Relaxed crystal structures

SrMg3O4 (Pm-3m), relaxed in r2SCAN:
{"group": "Pm-3m", "cell": {"a": 4.567}, "sites": [["Sr", "1a", 0, 0, 0], ["Mg", "3c", 0, 0.5, 0.5], ["O", "1b", 0.5, 0.5, 0.5], ["O", "3d", 0.5, 0, 0]]}
